Relaxed crystal structures

Y2PdIn (Fm-3m), relaxed in r2SCAN:
{"group": "Fm-3m", "cell": {"a": 7.285}, "sites": [["Y", "8c", 0.25, 0.25, 0.25], ["Pd", "4a", 0, 0, 0], ["In", "4b", 0.5, 0.5, 0.5]]}

YMgPdSn (F-43m), relaxed in r2SCAN:
{"group": "F-43m", "cell": {"a": 6.901}, "sites": [["Sn", "4a", 0, 0, 0], ["Y", "4b", 0.5, 0.5, 0.5], ["Pd", "4c", 0.25, 0.25, 0.25], ["Mg", "4d", 0.75, 0.75, 0.75]]}

YMgPdSn (F-43m), relaxed in r2SCAN:
{"group": "F-43m", "cell": {"a": 7.001}, "sites": [["Mg", "4a", 0, 0, 0], ["Y", "4b", 0.5, 0.5, 0.5], ["Pd", "4c", 0.25, 0.25, 0.25], ["Sn", "4d", 0.75, 0.75, 0.75]]}

YNiGa2 (Cmcm), relaxed in r2SCAN:
{"group": "Cmcm", "cell": {"a": 4.102, "b": 16.913, "c": 4.111}, "sites": [["Y", "4c", 0, 0.1092, 0.25], ["Ni", "4c", 0, 0.3232, 0.25], ["Ga", "4c", 0, 0.4596, 0.25], ["Ga", "4c", 0, 0.7501, 0.25]]}

YThS2 (R-3m), relaxed in PBEsol:
{"group": "R-3m", "cell": {"a": 3.85, "c": 20.026}, "sites": [["Y", "3a", 0, 0, 0], ["Th", "3b", 0, 0, 0.5], ["S", "6c", 0, 0, 0.2554]]}

YRuSn2 (Cmcm), relaxed in PBEsol:
{"group": "Cmcm", "cell": {"a": 4.315, "b": 10.63, "c": 7.362}, "sites": [["Y", "4c", 0, 0.4281, 0.25], ["Ru", "4c", 0, 0.7093, 0.25], ["Sn", "8f", 0, 0.1407, 0.046]]}

YPdIn2 (Cmcm), relaxed in PBEsol:
{"group": "Cmcm", "cell": {"a": 4.455, "b": 10.497, "c": 7.326}, "sites": [["Y", "4c", 0, 0.4253, 0.25], ["Pd", "4c", 0, 0.7074, 0.25], ["In", "8f", 0, 0.137, 0.0483]]}

YSb2Te (Cmcm), relaxed in r2SCAN:
{"group": "Cmcm", "cell": {"a": 4.12, "b": 27.593, "c": 4.226}, "sites": [["Y", "4c", 0, 0.1736, 0.25], ["Te", "4c", 0, 0.2925, 0.25], ["Sb", "4c", 0, 0.9424, 0.25], ["Sb", "4c", 0, 0.5846, 0.25]]}

LaSb2Te (Cmcm), relaxed in r2SCAN:
{"group": "Cmcm", "cell": {"a": 4.27, "b": 27.704, "c": 4.344}, "sites": [["La", "4c", 0, 0.1703, 0.25], ["Te", "4c", 0, 0.2943, 0.25], ["Sb", "4c", 0, 0.948, 0.25], ["Sb", "4c", 0, 0.5777, 0.25]]}
